Relaxed crystal structures

Hf4PtC3 (P63/mmc), relaxed in r2SCAN:
{"group": "P6_3/mmc", "cell": {"a": 3.298, "c": 23.941}, "sites": [["Hf", "4f", "1/3", "2/3", 0.0541], ["Hf", "4e", 0, 0, 0.1642], ["Pt", "2c", "1/3", "2/3", 0.25], ["C", "2a", 0, 0, 0], ["C", "4f", "2/3", "1/3", 0.1135]]}

Hf6Pt8C3 (P-3), no spin, relaxed in r2SCAN:
{"group": "P-3", "cell": {"a": 5.627, "c": 9.597}, "sites": [["C", "1a", 0, 0, 0], ["C", "2d", "1/3", "2/3", -0.0078], ["Hf", "6g", 0.3315, -0.0085, 0.1331], ["Pt", "2d", "1/3", "2/3", 0.364], ["Pt", "6g", 0.8606, 0.6649, 0.3733]]}

Hf4C3As (P63/mmc), relaxed in r2SCAN:
{"group": "P6_3/mmc", "cell": {"a": 3.364, "c": 23.019}, "sites": [["Hf", "4f", "1/3", "2/3", 0.0556], ["Hf", "4e", 0, 0, 0.1673], ["As", "2c", "1/3", "2/3", 0.25], ["C", "2a", 0, 0, 0], ["C", "4f", "2/3", "1/3", 0.1173]]}

Hf2Ti2C3As (P63/mmc), relaxed in r2SCAN:
{"group": "P6_3/mmc", "cell": {"a": 3.263, "c": 22.41}, "sites": [["Hf", "4f", "1/3", "2/3", 0.0584], ["Ti", "4e", 0, 0, 0.1691], ["As", "2c", "1/3", "2/3", 0.25], ["C", "2a", 0, 0, 0], ["C", "4f", "2/3", "1/3", 0.122]]}

Hf4Ti4C5As2 (Pmma), relaxed in r2SCAN:
{"group": "Pmma", "cell": {"a": 22.454, "b": 3.262, "c": 5.618}, "sites": [["C", "2a", 0, 0, 0], ["Hf", "4i", 0.0625, 0, 0.3238], ["Hf", "4j", 0.0596, 0.5, 0.8408], ["C", "4i", 0.1206, 0, 0.6614], ["C", "4j", 0.12, 0.5, 0.1648], ["Ti", "4i", 0.17, 0, -0.0042], ["Ti", "4j", 0.1688, 0.5, 0.5], ["As", "2e", 0.25, 0, 0.3303], ["As", "2f", 0.25, 0.5, 0.8292]]}

Hf2Nb2C3As (P63/mmc), relaxed in r2SCAN:
{"group": "P6_3/mmc", "cell": {"a": 3.279, "c": 22.944}, "sites": [["Hf", "4f", "1/3", "2/3", 0.0575], ["Nb", "4e", 0, 0, 0.1683], ["As", "2c", "1/3", "2/3", 0.25], ["C", "2a", 0, 0, 0], ["C", "4f", "2/3", "1/3", 0.1176]]}

Hf12C8As3 (P63/mcm), relaxed in r2SCAN:
{"group": "P6_3/mcm", "cell": {"a": 5.828, "c": 23.035}, "sites": [["C", "4d", "1/3", "2/3", 0], ["Hf", "12k", 0.3509, 0, 0.058], ["C", "12k", 0.6651, 0, 0.1161], ["Hf", "4e", 0, 0, 0.1662], ["Hf", "8h", "1/3", "2/3", 0.1692], ["As", "6g", 0.3305, 0, 0.25]]}

Hf2Nb2C3As (P63/mmc), relaxed in PBEsol:
{"group": "P6_3/mmc", "cell": {"a": 3.251, "c": 22.834}, "sites": [["Hf", "4f", "1/3", "2/3", 0.0574], ["Nb", "4e", 0, 0, 0.1679], ["As", "2c", "1/3", "2/3", 0.25], ["C", "2a", 0, 0, 0], ["C", "4f", "2/3", "1/3", 0.1173]]}

Hf2Ta2C3As (P63/mmc), relaxed in PBEsol:
{"group": "P6_3/mmc", "cell": {"a": 3.247, "c": 22.798}, "sites": [["Hf", "4f", "1/3", "2/3", 0.0575], ["Ta", "4e", 0, 0, 0.168], ["As", "2c", "1/3", "2/3", 0.25], ["C", "2a", 0, 0, 0], ["C", "4f", "2/3", "1/3", 0.118]]}

Hf2V2C3As (P63/mmc), relaxed in PBEsol:
{"group": "P6_3/mmc", "cell": {"a": 3.177, "c": 21.804}, "sites": [["Hf", "4f", "1/3", "2/3", 0.0603], ["V", "4e", 0, 0, 0.1697], ["As", "2c", "1/3", "2/3", 0.25], ["C", "2a", 0, 0, 0], ["C", "4f", "2/3", "1/3", 0.1252]]}

HfTa2V2C4As (P63/mmc), relaxed in r2SCAN:
{"group": "P6_3/mmc", "cell": {"a": 3.165, "c": 26.885}, "sites": [["Hf", "2a", 0, 0, 0], ["C", "4f", "1/3", "2/3", 0.0507], ["Ta", "4f", "2/3", "1/3", 0.0994], ["C", "4e", 0, 0, 0.1472], ["V", "4f", "1/3", "2/3", 0.1835], ["As", "2d", "2/3", "1/3", 0.25]]}

HfTi2Ta2C4As (P63/mmc), relaxed in PBEsol:
{"group": "P6_3/mmc", "cell": {"a": 3.177, "c": 27.299}, "sites": [["Hf", "2a", 0, 0, 0], ["C", "4f", "1/3", "2/3", 0.0495], ["Ta", "4f", "2/3", "1/3", 0.0962], ["C", "4e", 0, 0, 0.1429], ["Ti", "4f", "1/3", "2/3", 0.1832], ["As", "2d", "2/3", "1/3", 0.25]]}

HfTi2Nb2C4As (P63/mmc), relaxed in PBEsol:
{"group": "P6_3/mmc", "cell": {"a": 3.182, "c": 27.316}, "sites": [["Hf", "2a", 0, 0, 0], ["C", "4f", "1/3", "2/3", 0.0492], ["Nb", "4f", "2/3", "1/3", 0.0963], ["C", "4e", 0, 0, 0.1436], ["Ti", "4f", "1/3", "2/3", 0.1833], ["As", "2d", "2/3", "1/3", 0.25]]}

HfTi2Nb2C4As (P63/mmc), relaxed in r2SCAN:
{"group": "P6_3/mmc", "cell": {"a": 3.211, "c": 27.431}, "sites": [["Hf", "2a", 0, 0, 0], ["C", "4f", "1/3", "2/3", 0.0493], ["Nb", "4f", "2/3", "1/3", 0.0965], ["C", "4e", 0, 0, 0.1439], ["Ti", "4f", "1/3", "2/3", 0.1837], ["As", "2d", "2/3", "1/3", 0.25]]}

HfTi2Nb2C4As (R-3m), relaxed in r2SCAN:
{"group": "R-3m", "cell": {"a": 3.214, "c": 41.242}, "sites": [["Hf", "3a", 0, 0, 0], ["C", "6c", 0, 0, 0.3006], ["Nb", "6c", 0, 0, 0.3974], ["C", "6c", 0, 0, 0.0959], ["Ti", "6c", 0, 0, 0.2114], ["As", "3b", 0, 0, 0.5]]}

HfTi2Nb2C4As (R-3m), relaxed in r2SCAN:
{"group": "R-3m", "cell": {"a": 3.215, "c": 82.094}, "sites": [["Nb", "3a", 0, 0, 0], ["C", "6c", 0, 0, 0.3173], ["Ti", "6c", 0, 0, 0.3623], ["As", "6c", 0, 0, 0.0511], ["Ti", "6c", 0, 0, 0.4066], ["C", "6c", 0, 0, 0.2469], ["Nb", "6c", 0, 0, 0.1024], ["C", "6c", 0, 0, 0.4514], ["Hf", "6c", 0, 0, 0.199], ["C", "6c", 0, 0, 0.1511], ["Nb", "3b", 0, 0, 0.5]]}
